Relaxed structures: PtTc on amorphous HfO2

The learned potential PET-MAD made the oxide and the electrode by melting and quenching. DFT then relaxed the atoms toward forces of 0.1 eV/Å.

A periodic stack of oxide and electrode (Hf42O84Pt42Tc41), relaxed in r2SCAN:
209
Lattice="10.5 0 0 0 10.5 0 0 0 26.469" pbc="T T T"
Hf 5.992 3.659 0.029
Hf 2.143 4.407 0.123
Hf 0.898 0.958 0.353
Hf 7.919 0.905 0.643
O 7.87 4.971 0.594
Hf 0.119 8.262 0.6
O 9.581 2.112 0.788
O 9.753 10.09 0.767
O 1.814 9.594 0.969
O 6.093 1.845 1.098
O 0.113 4.601 1.229
O 1.718 7.107 1.492
O 6.969 7.133 1.816
O 4.322 9.24 1.844
O 5.688 4.452 1.937
O 7.167 9.987 2.031
O 2.549 4.472 2.096
O 1.167 1.833 2.222
O 9.808 7.462 2.307
O 7.903 3.061 2.502
Hf 9.908 3.046 2.679
Hf 7.457 5.255 2.697
Hf 2.52 8.667 2.812
O 4.224 1.357 2.912
Hf 0.871 5.777 2.852
Hf 5.835 2.737 3.052
Hf 8.133 8.403 3.05
Hf 2.638 2.692 3.338
Hf 5.463 10.199 3.29
O 9.421 4.957 3.482
O 1.316 9.908 3.659
O 1.095 3.967 3.978
O 1.768 7.192 4.116
O 4.304 3.534 4.217
O 7.743 6.66 4.168
O 6.535 1.292 4.329
O 9.521 1.958 4.347
O 3.979 9.187 4.293
O 9.092 9.72 4.314
O 6.867 4.157 4.516
O 6.607 8.917 4.47
Hf 0.257 0.411 4.92
O 4.872 6.358 4.96
O 1.781 1.895 5.071
Hf 7.805 2.353 5.623
Hf 8.887 5.668 5.569
O 9.442 7.619 5.714
Hf 5.006 4.588 5.775
O 0.454 5.599 5.763
Hf 4.747 8.084 5.804
Hf 0.99 7.57 6.046
Hf 1.242 3.67 6.116
Hf 8.109 9.169 6.106
O 9.218 3.707 6.323
O 0.404 9.586 6.416
O 8.493 0.631 6.498
O 3.152 4.157 6.533
O 2.859 8.297 6.589
O 6.268 3.202 6.714
O 6.135 9.166 6.795
Pt 7.952 6.063 8.089
Pt 0.714 1.86 8.19
Pt 5.345 6.33 8.245
Tc 0.33 9.714 8.424
Tc 8.792 1.104 8.507
Pt 3.417 1.635 8.492
Tc 9.04 3.561 8.524
Pt 2.677 6.609 8.467
Pt 0.002 6.819 8.504
Tc 2.993 9.194 8.527
Pt 6.092 1.227 8.576
Tc 6.315 3.831 8.614
Tc 5.725 8.961 8.712
Tc 3.79 4.269 8.782
Pt 1.138 4.368 8.778
Pt 8.568 8.58 8.826
Tc 1.864 0.276 10.117
Tc 4.405 10.444 10.227
Tc 4.108 7.902 10.406
Pt 1.332 8.178 10.432
Pt 7.181 10.184 10.401
Pt 7.648 2.375 10.581
Pt 6.813 7.504 10.559
Pt 4.984 2.631 10.692
Pt 10.237 2.581 10.736
Pt 7.809 5.037 10.715
Pt 9.848 10.359 10.74
Pt 2.368 2.794 10.832
Tc 2.495 5.55 10.829
Pt 10.411 5.237 10.902
Pt 5.118 5.318 10.903
Tc 9.11 7.146 11.97
Tc 2.959 9.447 12.172
Tc 5.492 8.955 12.39
Pt 6.286 1.07 12.546
Pt 0.928 1.062 12.713
Pt 8.132 9.478 12.682
Tc 3.667 1.302 12.771
Pt 6.626 3.794 12.794
Pt 3.712 6.862 12.808
Pt 3.567 4.12 12.859
Tc 0.715 3.69 13.044
Pt 0.443 8.962 12.956
Tc 9.043 2.356 13.081
Pt 0.951 6.374 13.109
Pt 6.719 6.623 13.227
Tc 9.068 5.012 13.369
Tc 9.173 7.542 14.391
Tc 9.585 0.223 14.508
Tc 2.332 2.383 14.563
Tc 2.364 10.305 14.614
Pt 5.02 0.006 14.678
Pt 4.995 2.706 14.76
Pt 5.005 7.908 14.889
Pt 7.435 1.522 15.03
Tc 2.345 7.689 14.986
Pt 2.246 4.944 15.069
Pt 4.914 5.363 15.196
Pt 7.408 9.289 15.2
Tc 7.247 4.151 15.329
Tc 9.8 3.206 15.394
Tc 10.352 5.73 15.698
Tc 0.377 9.047 15.84
Tc 7.429 6.642 15.9
Tc 0.748 1.076 16.395
Tc 3.491 1.2 16.492
Tc 8.644 0.218 17
Tc 3.819 3.671 17.045
Tc 1.882 6.769 17.063
Tc 7.04 2.619 17.337
Tc 8.76 4.863 17.301
Tc 4.703 8.31 17.296
Pt 5.851 0.299 17.374
Pt 1.22 4.028 17.428
Tc 6.14 4.843 17.505
Pt 9.601 7.463 17.487
Pt 2.448 9.491 17.518
Pt 7.216 8.533 17.813
Pt 9.629 2.421 18.004
Tc 4.156 6.382 18.186
Tc 10.35 9.908 18.255
Tc 2.229 1.773 18.368
Tc 4.858 2.55 18.784
O 7.382 5.349 19.094
O 0.128 5.827 19.759
O 3.408 1.348 20.088
Hf 0.435 3.944 20.118
O 4.91 6.805 20.067
Hf 7.007 7.156 20.101
O 6.487 1.784 20.193
O 10.495 9.576 20.3
Hf 2.162 10.08 20.408
O 9.107 3.492 20.538
O 4.834 3.697 20.514
Hf 7.156 3.771 20.524
O 2.128 8.012 20.652
O 6.841 9.249 20.811
O 4.081 9.482 20.818
Hf 0.233 7.316 20.965
O 8.75 7.634 20.984
Hf 5.52 0.386 21.204
O 1.188 2.303 21.241
Hf 3.232 2.945 21.474
O 2.081 4.712 21.485
O 6.984 5.634 21.577
Hf 3.914 7.574 21.61
Hf 8.714 9.643 21.672
O 1.866 0.007 22.397
O 9.334 0.925 22.477
O 4.364 1.596 22.533
O 7.267 3.321 22.542
O 0.013 6.085 22.667
O 10.475 8.583 22.673
O 6.791 0.371 22.78
O 4.678 5.887 22.953
Hf 0.609 1.633 23.136
O 2.501 7.23 23.129
O 4.872 8.55 23.14
O 2.406 3.047 23.535
Hf 6.549 5.074 23.468
Hf 1.722 5.315 23.46
O 8.304 8.93 23.465
Hf 7.864 1.885 23.802
Hf 1.515 9.087 23.873
Hf 9.272 7.196 24.039
O 9.731 2.751 24.137
O 6.903 7.164 24.151
Hf 6.449 9.322 24.235
O 5.68 3.159 24.425
O 8.384 5.273 24.524
Hf 4.004 2.034 24.603
Hf 4.311 7.006 24.631
O 0.733 0.287 24.727
O 5.018 0.275 24.981
O 0.524 5.091 25.091
O 0.466 7.867 25.085
O 2.938 5.656 25.169
O 3.034 8.593 25.196
O 7.656 0.232 25.292
O 5.616 5.526 25.552
O 7.74 2.744 25.72
Hf 9.547 3.94 25.882
O 5.54 8.312 25.912
O 1.104 2.834 26.024
O 2.897 0.992 26.082
O 8.82 7.631 26.065
O 3.924 3.364 26.268
Hf 7.084 6.757 26.331
Hf 3.913 9.817 26.434

A periodic stack of oxide and electrode (Hf42O84Pt42Tc41), relaxed in r2SCAN:
209
Lattice="10.5 0 0 0 10.5 0 0 0 26.6033" pbc="T T T"
O 6.359 4.884 0.006
O 6.84 0.76 0.073
Hf 2.701 7.645 0.106
O 4.276 3.631 0.257
O 10.077 5.651 0.372
O 8.425 3.562 0.568
O 4.236 6.417 0.749
Hf 6.325 2.907 0.804
O 1.136 8.546 1.03
Hf 5.27 10.379 1.031
O 9.179 8.493 1.146
O 6.624 8.744 1.13
O 1.923 0.842 1.277
O 1.914 6.171 1.347
Hf 6.143 6.609 1.287
Hf 10.393 3.698 1.401
O 3.823 8.961 1.409
Hf 0.046 10.241 1.635
O 2.04 3.361 1.709
O 4.83 1.713 1.814
Hf 0.037 6.96 1.893
Hf 3.47 4.885 2.086
O 10.154 1.913 2.169
O 7.898 6.299 2.317
O 5.613 4.785 2.36
O 8.63 10.45 2.646
O 7.067 2.532 2.749
O 0.146 5.127 2.947
Hf 7.78 8.636 2.904
O 5.719 10.183 3.074
Hf 2.109 1.688 3.226
O 5.687 7.529 3.328
O 9.801 8.102 3.512
Hf 4.039 8.884 3.451
O 0.9 10.48 3.474
Hf 7.23 4.614 3.7
O 3.285 5.901 3.74
O 3.661 3.042 3.805
Hf 8.891 1.581 3.884
Hf 5.446 1.654 3.937
O 3.527 0.327 4.101
O 8.925 3.635 4.131
O 2.18 8.218 4.07
O 0.82 2.558 4.465
O 7.354 8.831 4.835
O 5.968 3.645 4.89
Hf 0.287 4.441 4.885
Hf 0.466 9.114 4.935
O 7.185 1.07 4.995
O 7.57 6.044 5.12
O 9.596 0.289 5.278
O 0.56 6.708 5.488
Hf 2.666 6.715 5.456
O 4.268 8.496 5.537
Hf 6.055 7.337 5.63
O 2.221 4.631 5.694
Hf 4.173 3.838 5.779
O 4.443 1.757 5.977
O 4.606 5.915 6.04
Hf 7.941 10.041 6.334
O 9.579 4.767 6.434
O 1.848 9.714 6.405
Hf 3.853 10.411 6.51
Hf 9.062 6.75 6.555
O 9.692 8.718 6.571
O 5.837 10.022 7.019
O 7.318 7.755 7.084
Pt 10.316 1.722 7.532
Pt 1.994 3.443 7.563
Pt 7.605 1.663 8.1
Tc 0.892 9.477 8.248
Tc 10.065 4.263 8.329
Pt 0.957 6.759 8.525
Pt 3.615 7.03 8.504
Pt 4.361 4.352 8.649
Tc 5.903 10.37 8.973
Tc 9.393 10.429 9.143
Pt 7.501 4.115 9.228
Pt 8.737 6.498 9.182
Pt 3.302 10.364 9.182
Tc 4.952 2.067 9.45
Pt 1.739 1.942 9.571
Pt 6.06 6.505 9.564
Tc 9.345 2.318 9.912
Tc 1.546 4.556 9.934
Tc 2.226 8.191 10.325
Pt 7.469 8.805 10.318
Pt 10.161 8.36 10.375
Tc 6.926 1.775 10.703
Tc 9.679 4.647 10.763
Pt 4.775 8.665 10.761
Tc 3.622 5.943 10.933
Tc 3.353 3.227 11.239
Pt 5.773 4.34 11.175
Pt 1.356 0.008 11.34
Pt 8.994 0.215 11.702
Pt 4.368 0.655 11.749
Pt 0.99 6.407 11.766
Pt 0.74 2.87 11.897
Pt 8.606 6.678 11.969
Tc 5.789 6.804 12.382
Pt 8.682 2.751 12.624
Tc 3.264 7.421 12.898
Tc 7.477 8.776 12.957
Pt 10.371 8.761 13.07
Pt 6.841 0.845 13.264
Pt 5.133 2.983 13.322
Tc 2.723 1.926 13.367
Pt 2.299 4.731 13.38
Pt 7.254 4.902 13.503
Tc 9.959 4.979 13.543
Tc 5.155 9.102 13.559
Tc 0.102 0.806 13.685
Pt 2.45 9.838 13.833
Tc 4.649 5.504 14.264
Tc 8.879 6.99 14.629
Tc 4.629 0.845 14.741
Pt 1.28 7.098 14.673
Pt 0.813 3.047 14.801
Tc 8.574 9.967 14.831
Tc 6.35 7.185 14.895
Tc 8.712 3.486 15.286
Tc 3.381 3.189 15.408
Tc 3.859 7.784 15.375
Tc 0.446 9.506 15.538
Pt 6.1 3.781 15.77
Tc 7.136 1.313 15.969
Tc 10.368 5.244 15.993
Tc 2.145 0.823 16.197
Pt 5.921 9.47 16.209
Tc 2.685 5.5 16.262
Pt 9.933 1.488 16.469
Tc 7.871 5.668 16.713
Tc 5.276 6.066 16.93
Tc 4.789 1.466 17.104
Pt 9.723 7.641 17.121
Pt 1.893 8.032 17.312
Tc 8.359 9.87 17.362
Pt 1.502 3.231 17.49
Pt 4.112 3.806 17.914
Tc 7.071 7.631 17.878
Pt 9.392 3.771 18.045
Tc 3.233 10.461 18.003
Pt 4.489 8.257 18.13
Pt 0.369 10.09 18.13
Tc 0.715 5.739 18.242
Pt 6.771 2.897 18.256
Tc 6.529 0.281 18.613
Pt 3.195 6.109 18.807
Tc 8.762 1.315 18.884
O 6.647 4.637 19.419
O 2.775 0.587 19.816
O 10.362 6.541 19.863
O 7.405 7.482 19.872
Hf 1.247 1.947 20.033
Hf 8.403 5.67 19.98
O 5.555 9.881 20.147
O 9.816 1.475 20.619
O 1.86 3.687 20.809
O 4.379 2.412 21.086
Hf 5.867 3.824 21.075
Hf 1.126 5.702 21.288
Hf 4.244 0.427 21.352
Hf 6.899 8.793 21.364
O 9.658 4.864 21.487
O 8.76 9.651 21.64
O 7.172 5.309 21.667
O 3.058 6.224 21.675
O 7.296 2.77 21.99
O 2.08 1.413 22.109
Hf 8.414 1.08 22.219
O 3.144 9.322 22.179
O 6.412 0.218 22.391
O 5.403 7.978 22.535
Hf 2.937 3.202 22.558
O 0.78 7.325 22.577
O 7.965 7.59 22.75
O 4.766 4.141 22.882
Hf 8.459 4.299 22.918
O 1.385 4.521 23.036
Hf 3.428 7.486 23.117
Hf 9.801 8.527 23.066
O 9.515 2.52 23.349
O 4.182 0.98 23.428
O 0.258 10.326 23.547
Hf 2.373 10.431 23.747
Hf 6.533 7.292 24.155
O 8.18 0.589 24.272
O 7.094 5.209 24.257
Hf 5.975 0.738 24.528
O 9.622 5.041 24.461
O 4.709 6.453 24.486
O 2.965 3.553 24.746
O 2.871 8.8 24.814
Hf 10.164 1.349 24.885
Hf 4.982 4.406 24.943
Hf 1.111 4.791 24.933
O 9.267 8.386 24.916
O 6.317 9.21 24.989
O 1.692 1.208 25.116
O 6.121 2.705 25.12
O 2.114 6.42 25.153
O 4.268 0.731 26.011
Hf 8.319 5.28 26.022
O 0.526 3.134 26.103
O 7.356 7.086 26.121
Hf 8.108 9.336 26.202
O 9.654 0.287 26.476
Hf 2.829 2.109 26.571

A periodic stack of oxide and electrode (Hf42O84Pt42Tc41), relaxed in r2SCAN:
209
Lattice="10.5 0 0 0 10.5 0 0 0 26.7244" pbc="T T T"
O 0.161 9.617 0.24
O 8.759 1.029 0.361
O 2.343 7.939 0.363
O 6.787 9.55 0.366
Hf 0.664 1.056 0.462
Hf 7.191 4.181 0.542
Hf 4.123 6.027 0.491
O 8.68 7.847 0.564
O 6.322 5.942 0.82
Hf 3.234 3.078 1.031
O 5.032 1.521 1.089
Hf 0.311 7.762 1.171
O 2.352 0.626 1.41
O 9.136 3.852 1.385
O 4.734 7.796 1.447
Hf 6.788 7.827 1.543
O 1.206 3.388 1.616
Hf 3.462 9.522 1.643
O 3.633 4.971 2.121
Hf 8.721 1.923 2.263
O 10.475 0.911 2.45
O 6.931 3.178 2.362
O 0.134 6.192 2.487
O 1.974 8.663 2.828
O 9.751 8.725 2.822
O 7.372 0.69 3.045
O 3.718 2.651 2.987
Hf 5.518 1.764 3.12
O 4.332 10.327 3.31
Hf 0.351 4.27 3.422
O 7.463 6.192 3.396
O 6.568 8.599 3.359
O 9.278 2.974 3.892
Hf 0.416 10.076 3.984
Hf 3.592 4.387 4.144
Hf 9.421 7.142 4.127
O 1.851 5.515 4.323
O 1.675 3.152 4.445
Hf 7.691 4.261 4.432
O 4.338 6.398 4.402
Hf 2.373 7.397 4.361
O 5.605 3.544 4.47
O 9.544 5.239 4.757
Hf 7.406 9.986 4.766
Hf 6.186 7.132 4.906
O 9.394 0.303 5.049
O 1.988 0.451 5.011
O 0.541 8.092 4.969
O 5.798 1.003 5.053
O 8.142 8.104 5.278
Hf 4.065 10.248 5.352
O 3.138 8.519 5.725
O 6.857 5.472 5.827
O 5.746 8.998 5.811
O 7.576 2.847 6.032
Hf 2.061 2.216 6.141
O 3.623 3.73 6.128
Hf 5.434 2.718 6.482
O 3.9 1.326 6.599
Hf 8.854 1.552 6.83
O 7.591 10.475 6.767
O 0.218 2.419 6.882
Pt 6.984 6.316 7.71
Pt 2.78 9.046 7.802
Tc 6.464 9.187 7.888
Pt 4.635 7.138 8.291
Pt 0.415 7.977 8.291
Pt 0.541 0.152 8.48
Pt 3.236 4.402 8.699
Pt 6.035 4.081 8.799
Pt 3 1.388 9.024
Pt 6.098 1.357 9.022
Pt 0.634 5.266 8.977
Tc 0.582 2.739 9.054
Pt 8.714 4.038 9.201
Tc 4.736 9.627 9.346
Pt 8.878 6.666 9.387
Pt 8.69 9.309 9.38
Pt 8.858 1.367 9.509
Tc 2.539 6.852 9.65
Tc 6.435 7.737 10.159
Tc 1.973 9.42 10.204
Pt 4.519 2.904 10.721
Tc 4.641 5.811 10.697
Tc 0.347 7.549 10.816
Tc 2.068 3.779 10.892
Tc 1.414 1.275 11.137
Tc 7.252 2.616 11.173
Pt 7.324 5.41 11.166
Pt 6.767 10.22 11.28
Pt 9.971 3.059 11.428
Tc 4.043 0.375 11.458
Tc 3.972 8.081 11.458
Tc 8.387 7.851 11.702
Tc 2.064 6.053 11.883
Pt 10.297 9.853 11.982
Pt 9.885 5.617 12.213
Tc 8.606 1.21 12.784
Pt 5.568 4.29 12.772
Tc 5.679 1.622 12.897
Tc 2.346 9.77 12.903
Tc 3.09 2.47 12.981
Pt 5.715 6.968 13.064
Pt 8.17 3.808 13.497
Pt 0.605 7.672 13.531
Tc 5.081 9.583 13.497
Tc 0.759 1.301 13.647
Pt 0.838 3.939 13.678
Pt 7.799 9.327 13.719
Tc 8.168 6.645 13.836
Tc 3.211 7.647 13.879
Pt 3.294 4.873 14.019
Tc 3.347 0.741 14.802
Tc 7.285 1.304 14.864
Pt 5.103 3.018 15.089
Tc 6.658 5.241 15.217
Tc 9.676 2.61 15.319
Tc 1.723 9.353 15.297
Pt 9.689 0.018 15.422
Pt 1.407 5.994 15.592
Pt 9.437 7.92 15.643
Pt 9.302 5.202 15.718
Pt 4.377 6.381 15.841
Pt 6.748 7.94 15.805
Tc 4.391 9.034 15.917
Tc 7.468 3.155 16.449
Tc 2.869 3.519 16.423
Pt 1.213 1.577 16.486
Tc 5.31 0.871 16.603
Pt 7.69 10.486 17.214
Tc 2.332 7.851 17.263
Tc 0.382 4.012 17.36
Pt 2.957 10.384 17.544
Pt 5.289 4.547 17.636
Tc 7.616 5.836 17.657
Pt 0.234 9.325 17.671
Tc 9.412 2.063 17.833
Tc 2.807 5.577 17.858
Tc 10.227 6.681 17.862
Tc 3.927 2.364 18.073
Tc 8.17 8.155 18.147
Pt 5.404 7.214 18.198
Pt 5.426 9.834 18.596
Pt 6.632 2.183 18.678
Tc 8.853 4.231 18.856
O 0.049 0.836 19.868
O 3.178 2.097 19.886
O 2.876 5.48 19.885
O 10.384 6.953 19.962
Hf 0.933 5.244 20.114
O 8.368 8.584 20.095
Hf 10.268 9.393 20.378
Hf 4.647 6.145 20.624
O 7.045 2.301 20.801
O 0.576 3.399 20.847
O 8.848 4.798 20.927
O 4.106 8.135 20.897
Hf 1.495 1.612 21.001
Hf 5.013 2.08 21.099
O 5.165 4.13 21.072
Hf 8.617 6.942 21.39
O 5.521 0.042 21.629
O 6.588 6.213 21.601
O 1.528 9.944 21.598
Hf 7.048 4.079 22.01
Hf 3.718 9.615 22.049
O 10.126 8.119 22.078
O 3.329 1.282 22.248
O 1.272 5.487 22.16
O 9.223 10.413 22.162
O 4.008 6.173 22.614
Hf 7.311 10.293 22.619
Hf 10.351 4.045 22.747
O 7.216 8.366 22.671
O 0.938 2.207 22.993
O 5.956 2.512 22.96
O 8.984 5.856 23.187
O 8.627 3.061 23.282
Hf 5.779 7.013 23.545
Hf 0.242 9.443 23.497
O 4.517 8.786 23.684
O 6.241 4.947 23.807
Hf 2.41 5.72 23.829
O 3.332 3.753 24.001
O 1.664 7.658 24.064
Hf 2.542 1.792 24.201
O 2.134 10.213 24.281
O 0.688 4.644 24.495
Hf 5.213 3.432 24.606
O 7.331 0.236 24.66
O 9.468 8.415 24.689
O 9.918 0.402 24.798
O 4.514 1.474 24.842
Hf 8.704 2.064 25.031
Hf 8.819 6.494 25.079
O 6.982 7.208 25.111
O 4.035 6.683 25.185
Hf 3.061 8.56 25.223
O 8.522 4.617 25.81
O 6.839 2.564 25.889
O 10.343 2.623 25.972
Hf 5.703 0.585 26.199
O 2.252 2.108 26.164
Hf 8.694 9.61 26.16
O 10.494 6.408 26.41
O 4.155 9.811 26.418
O 4.884 4.063 26.634
Hf 0.393 4.442 26.642
O 2.409 4.905 26.604

A periodic stack of oxide and electrode (Hf42O84Pt42Tc41), relaxed in r2SCAN:
209
Lattice="10.5 0 0 0 10.5 0 0 0 26.5029" pbc="T T T"
Hf 6.073 0.873 0.061
Hf 8.749 3.857 0.142
Hf 0.876 1.131 0.34
Hf 8.707 8.95 0.282
O 2.697 7.381 0.623
Hf 5.944 6.343 0.676
O 5.071 2.492 0.8
O 10.358 7.601 0.892
O 2.177 10.193 1.026
O 1.913 4.828 1.065
O 7.294 4.858 1.24
O 4.711 10.154 1.347
O 7.304 7.814 1.372
O 7.26 10.458 1.408
O 9.924 2.225 1.462
O 4.473 4.869 1.499
O 9.738 4.773 1.706
O 1.824 1.977 2.025
O 4.852 7.417 2.01
O 9.701 9.792 2.011
Hf 3.194 6.238 2.368
Hf 0.826 3.698 2.461
Hf 8.656 0.992 2.626
Hf 5.591 3.369 2.655
Hf 6.106 8.975 2.748
Hf 3.052 0.391 2.842
O 7.477 2.721 2.813
Hf 0.091 8.163 2.916
Hf 8.304 4.989 3.246
O 1.383 6.599 3.266
O 4.208 2.068 3.376
O 6.217 5.21 3.412
O 1.66 9.421 3.504
O 2.443 4.251 3.629
O 9.109 6.83 3.637
O 4.512 9.789 3.876
O 7.562 10.157 3.856
O 9.918 3.84 4.066
O 9.83 1.072 4.23
O 3.774 6.495 4.306
O 6.128 7.853 4.458
O 2.255 1.099 4.748
O 10.024 8.902 4.91
O 5.548 3.378 4.993
Hf 3.392 2.814 5.204
Hf 2.072 5.612 5.169
Hf 5.51 5.645 5.322
O 7.792 5.443 5.414
Hf 1.281 9.982 5.437
Hf 8.455 10.318 5.631
Hf 10.053 2.578 5.711
Hf 9.102 7.004 5.726
Hf 4.955 8.964 5.717
O 1.453 3.541 5.828
O 8.105 1.911 5.904
O 3.716 4.742 6.018
O 0.496 6.521 5.95
O 6.22 0.06 6.143
O 2.902 9.043 6.084
Hf 6.186 2.11 6.489
O 8.02 8.52 6.468
O 10.382 0.626 6.551
O 5.084 7.136 6.691
O 4.155 1.944 6.84
Pt 8.72 4.389 7.456
Pt 0.968 3.913 7.886
Pt 6.136 4.265 8.242
Pt 2.94 8.948 8.29
Pt 5.467 10.006 8.451
Pt 0.204 8.298 8.576
Pt 8.059 9.165 8.556
Pt 10.033 0.55 8.741
Pt 2.053 6.384 8.693
Tc 5.068 7.029 8.659
Pt 7.332 1.748 9.031
Tc 4.531 2.12 8.954
Pt 7.566 6.605 9.067
Pt 2.097 1.03 9.257
Pt 3.833 4.584 9.348
Tc 10.087 5.564 9.416
Tc 9.703 3.028 9.535
Tc 1.614 3.476 10.371
Pt 7.705 4.405 10.365
Tc 3.859 9.884 10.508
Tc 3.581 7.544 10.555
Tc 6.232 8.469 10.567
Pt 9.223 7.737 10.795
Tc 8.453 10.328 10.765
Pt 1.219 9.16 10.913
Tc 5.986 0.631 10.968
Tc 0.219 1.08 11.237
Pt 5.613 5.981 11.232
Pt 1.337 6.286 11.247
Pt 3.502 1.935 11.337
Pt 8.249 2.236 11.721
Tc 10.059 4.274 11.697
Tc 3.339 4.496 12.039
Pt 5.676 3.283 12.114
Tc 7.379 7.56 12.848
Pt 2.317 0.138 12.914
Pt 7.591 4.976 12.909
Pt 5.177 9.261 12.871
Pt 1.381 2.829 12.976
Tc 9.769 6.536 13.027
Pt 9.517 9.306 12.965
Pt 3.911 6.885 13.103
Tc 1.487 8.13 13.271
Pt 7.223 0.398 13.423
Tc 4.609 1.296 13.607
Tc 9.727 1.393 13.652
Tc 1.69 5.466 13.743
Tc 5.157 4.75 14.322
Pt 9.945 4.194 14.423
Pt 7.541 2.894 14.708
Tc 3.348 8.925 14.819
Tc 3.04 3.579 14.886
Tc 5.799 7.158 15.062
Tc 7.86 8.851 15.095
Pt 8.272 6.08 15.241
Tc 0.614 9.995 15.186
Pt 0.149 7.337 15.335
Tc 5.58 10.168 15.363
Tc 2.917 0.839 15.478
Tc 2.889 6.645 15.586
Pt 0.611 2.138 15.671
Tc 8.689 0.685 15.755
Pt 5.159 2.397 15.869
Tc 1.189 4.75 16.522
Pt 6.471 4.636 16.732
Tc 9.163 3.657 16.991
Tc 9.502 8.977 17.125
Pt 3.776 4.91 17.219
Tc 7.145 7.314 17.211
Pt 4.651 8.269 17.17
Pt 1.892 8.534 17.206
Tc 2.768 2.547 17.332
Pt 7.135 2.084 17.597
Pt 7.005 9.851 17.6
Pt 4.321 0.44 17.716
Tc 10.016 6.515 17.726
Tc 1.106 0.589 17.752
Tc 9.271 0.748 18.182
Tc 1.857 6.113 18.401
Tc 0.276 2.845 18.538
Tc 4.944 3.008 18.523
Tc 8.304 5.304 18.509
Pt 5.678 5.819 18.895
O 0.278 7.227 19.488
Hf 5.393 8.65 19.771
O 1.669 0.575 19.898
Hf 1.47 8.945 19.918
O 3.888 2.783 20.312
O 3.468 9.118 20.348
O 5.573 0.066 20.413
O 10.468 2.839 20.488
O 2.085 5.347 20.458
O 8.803 5.263 20.486
Hf 3.598 0.714 20.649
Hf 3.995 4.752 20.72
O 4.988 6.759 20.682
O 10.264 9.715 20.736
O 6.838 2.931 20.84
O 7.209 8.167 20.758
O 8.551 1.009 21.236
Hf 0.291 6.138 21.231
Hf 8.652 3.322 21.469
Hf 6.895 6.242 21.477
O 1.468 7.717 21.693
Hf 0.299 1.048 21.767
Hf 6.524 1.197 21.816
Hf 8.693 9.201 21.856
O 5.195 4.809 22.343
O 9.271 7.276 22.291
O 2.13 10.466 22.31
O 4.506 1.2 22.436
O 7.769 4.772 22.7
O 7.022 9.928 22.802
O 0.009 5.008 22.892
O 1.806 2.341 22.998
O 9.716 2.431 23.03
O 9.813 10.333 23.238
Hf 2.253 8.642 23.345
O 6.793 7.065 23.351
O 4.185 8.472 23.422
O 7.076 2.211 23.554
Hf 3.252 1.221 24.048
Hf 6.078 4.039 24.012
Hf 8.836 6.108 24.067
Hf 0.807 3.629 24.189
Hf 6.016 8.737 24.213
Hf 8.784 1.128 24.579
O 4.496 2.827 24.61
O 1.295 7.437 24.61
O 2.37 10.004 24.922
O 2.234 4.784 25.028
O 7.659 4.771 25.139
O 4.796 0.038 25.19
O 8.599 7.642 25.254
O 7.385 10.076 25.355
O 10.158 2.511 25.464
O 10.091 5.127 25.49
O 5.134 5.114 25.569
O 2.263 2.175 25.72
O 5.321 7.941 25.936
O 9.874 0.021 25.987
O 7.659 2.141 26.161
Hf 3.655 3.868 26.246
Hf 1.09 6.396 26.257
Hf 3.574 9.158 26.453
